Relaxed structures: La(111) on Ta2C(01−11) (anti-CdI2 structure)

The metal film is strained to fit the substrate, and the learned potential PET-MAD placed it. DFT then relaxed the substrate's upper half and the film's two nearest planes, with the rest of the film rigid.

The strained film alone (24 La atoms), relaxed in r2SCAN+rVV10:
24
Lattice="-6.2056 0 0 0 -11.2343 0 0 0 30.1497" pbc="T T F"
La -5.918 -11.214 15.628
La -2.814 -9.508 15.602
La -5.774 -7.558 15.575
La -2.82 -5.593 15.603
La -5.92 -3.913 15.635
La -2.687 -1.952 15.632
La -1.763 -7.571 18.412
La -4.844 -1.975 18.408
La -4.846 -5.693 18.539
La -1.718 -0.079 18.525
La -4.837 -9.424 18.559
La -1.745 -3.845 18.554
La -0.77 -9.494 21.571
La -3.873 -7.621 21.571
La -0.77 -5.749 21.571
La -3.873 -3.877 21.571
La -0.77 -2.004 21.571
La -3.873 -0.132 21.571
La -2.838 -9.494 24.59
La -5.941 -7.621 24.59
La -2.838 -5.749 24.59
La -5.941 -3.877 24.59
La -2.838 -2.004 24.59
La -5.941 -0.132 24.59

The substrate's slab alone (16 C and 32 Ta atoms), relaxed in r2SCAN+rVV10:
48
Lattice="-6.2056 0 0 0 -11.2343 0 0 0 30.1497" pbc="T T F"
C -3.103 -8.689 5.5
C 0 -8.689 5.5
C -4.654 -3.072 5.5
C -1.551 -3.072 5.5
Ta -4.654 -10.181 5.564
Ta -1.551 -10.181 5.564
Ta -3.102 -4.563 5.564
Ta 0 -4.563 5.564
Ta -4.654 -7.21 5.847
Ta -1.551 -7.21 5.847
Ta -3.103 -1.593 5.847
Ta 0 -1.593 5.847
Ta -3.103 -8.91 7.819
Ta 0 -8.91 7.819
Ta -4.654 -3.292 7.819
Ta -1.552 -3.292 7.819
C -4.654 -7.378 7.987
C -1.551 -7.378 7.987
C -3.103 -1.761 7.987
C 0 -1.761 7.987
Ta -3.103 -5.849 8.175
Ta 0 -5.849 8.175
Ta -4.654 -0.232 8.175
Ta -1.551 -0.232 8.175
Ta -4.654 -7.621 10.16
Ta -1.551 -7.621 10.16
Ta -3.103 -2.004 10.16
Ta 0 -2.004 10.16
C -3.103 -6.092 10.347
C 0 -6.092 10.347
C -4.654 -0.475 10.347
C -1.551 -0.475 10.347
Ta -3.103 -10.178 10.515
Ta 0 -10.178 10.515
Ta -4.654 -4.561 10.515
Ta -1.551 -4.561 10.515
Ta -3.103 -6.261 12.488
Ta 0 -6.261 12.488
Ta -4.654 -0.644 12.488
Ta -1.551 -0.644 12.488
C -3.103 -10.399 12.835
C 0 -10.399 12.835
Ta -4.654 -8.907 12.77
Ta -1.551 -8.907 12.77
C -4.654 -4.781 12.835
C -1.551 -4.781 12.835
Ta -3.103 -3.29 12.77
Ta 0 -3.29 12.77

The strained film alone (24 La atoms), relaxed in r2SCAN+rVV10:
24
Lattice="-6.2056 0 0 0 -11.2343 0 0 0 30.1497" pbc="T T F"
La -6.138 -11.015 15.203
La -3.035 -9.142 15.203
La -6.138 -7.27 15.203
La -3.035 -5.398 15.203
La -6.138 -3.525 15.203
La -3.035 -1.653 15.203
La -1.996 -11.014 18.055
La -5.099 -9.142 18.055
La -1.996 -7.27 18.055
La -5.099 -5.397 18.055
La -1.996 -3.525 18.055
La -5.099 -1.653 18.055
La -4.162 -11.015 21.097
La -1.059 -9.143 21.097
La -4.162 -7.271 21.097
La -1.059 -5.398 21.097
La -4.162 -3.526 21.097
La -1.059 -1.654 21.097
La -0.024 -11.015 24.117
La -3.127 -9.143 24.117
La -0.024 -7.271 24.117
La -3.127 -5.398 24.117
La -0.024 -3.526 24.117
La -3.127 -1.654 24.117
